Relaxed point defects in Nb3AlC2 (P63/mmc)

Each is one defect in a periodic cell, named by the atoms that it adds and removes. Nearby atoms may have rearranged, and its site needn't be the most stable one. Unless it was free, the lattice is the bulk crystal's, which may come from another functional.

One Al vacancy (Al17C36Nb54), relaxed in r2SCAN:
107
Lattice="-4.6688 -8.0865 0 -9.3375 0 0 0 0 -19.2218" pbc="T T T"
Nb -9.338 -5.391 -19.208
Nb -6.225 -5.392 -19.209
Nb -3.113 -5.392 -19.209
Nb -7.782 -2.695 -19.209
Nb -4.669 -2.696 -19.19
Nb -1.555 -2.695 -19.209
Nb -6.226 0 -19.209
Nb -3.112 0 -19.209
Nb 0 0 -19.205
C -12.447 -7.186 -17.881
C -9.338 -7.189 -17.884
C -6.228 -7.186 -17.881
C -10.895 -4.492 -17.884
C -7.78 -4.492 -17.884
C -4.669 -4.514 -17.868
C -9.338 -1.801 -17.881
C -6.244 -1.786 -17.868
C -3.094 -1.786 -17.868
Nb -10.897 -6.291 -16.658
Nb -7.779 -6.291 -16.658
Nb -4.669 -6.282 -16.666
Nb -9.338 -3.591 -16.658
Nb -6.226 -3.595 -16.655
Nb -3.111 -3.595 -16.655
Nb -7.775 -0.902 -16.666
Nb -4.669 -0.897 -16.655
Nb -1.563 -0.902 -16.666
Al -9.338 -5.391 -14.416
Al -6.185 -5.436 -14.416
Al -3.153 -5.436 -14.416
Al -4.669 -2.696 -14.416
Al -7.8 -2.638 -14.416
Al -1.537 -2.638 -14.416
Al -6.284 -0.012 -14.416
Al -3.053 -0.012 -14.416
Nb -10.897 -6.291 -12.174
Nb -7.779 -6.291 -12.174
Nb -4.669 -6.282 -12.167
Nb -9.338 -3.591 -12.174
Nb -6.226 -3.595 -12.178
Nb -3.111 -3.595 -12.178
Nb -7.775 -0.902 -12.167
Nb -4.669 -0.897 -12.178
Nb -1.563 -0.902 -12.167
C -12.447 -7.186 -10.952
C -6.228 -7.186 -10.952
C -4.669 -4.514 -10.965
C -9.338 -1.801 -10.952
C -6.244 -1.786 -10.965
C -3.094 -1.786 -10.965
C -9.338 -7.189 -10.949
C -10.895 -4.492 -10.949
C -7.78 -4.492 -10.949
Nb -9.338 -5.391 -9.625
Nb -6.225 -5.392 -9.623
Nb -3.113 -5.392 -9.623
Nb -7.782 -2.695 -9.623
Nb -4.669 -2.696 -9.642
Nb -1.555 -2.695 -9.623
Nb -6.226 0 -9.623
Nb -3.112 0 -9.623
Nb 0 0 -9.627
C -10.893 -6.289 -8.29
C -7.782 -6.289 -8.29
C -4.669 -6.29 -8.291
C -9.338 -3.595 -8.29
C -6.221 -3.592 -8.294
C -3.117 -3.592 -8.294
C -7.781 -0.898 -8.291
C -4.669 -0.903 -8.294
C -1.556 -0.898 -8.291
Nb -12.45 -7.188 -7.055
Nb -9.338 -7.188 -7.056
Nb -6.225 -7.188 -7.055
Nb -10.894 -4.492 -7.056
Nb -7.781 -4.492 -7.056
Nb -4.669 -4.491 -7.056
Nb -9.338 -1.797 -7.055
Nb -6.224 -1.798 -7.056
Nb -3.114 -1.798 -7.056
Al -9.338 -5.391 -4.805
Al -6.225 -5.387 -4.805
Al -3.113 -5.387 -4.805
Al -7.778 -2.697 -4.805
Al -4.669 -2.696 -4.805
Al -1.559 -2.697 -4.805
Al -6.222 -0.002 -4.805
Al -3.116 -0.002 -4.805
Al 0 0 -4.805
Nb -12.45 -7.188 -2.555
Nb -9.338 -7.188 -2.555
Nb -6.225 -7.188 -2.555
Nb -10.894 -4.492 -2.555
Nb -7.781 -4.492 -2.555
Nb -4.669 -4.491 -2.555
Nb -9.338 -1.797 -2.555
Nb -6.224 -1.798 -2.555
Nb -3.114 -1.798 -2.555
C -10.893 -6.289 -1.321
C -7.782 -6.289 -1.321
C -4.669 -6.29 -1.32
C -9.338 -3.595 -1.321
C -6.221 -3.592 -1.317
C -3.117 -3.592 -1.317
C -7.781 -0.898 -1.32
C -4.669 -0.903 -1.317
C -1.556 -0.898 -1.32
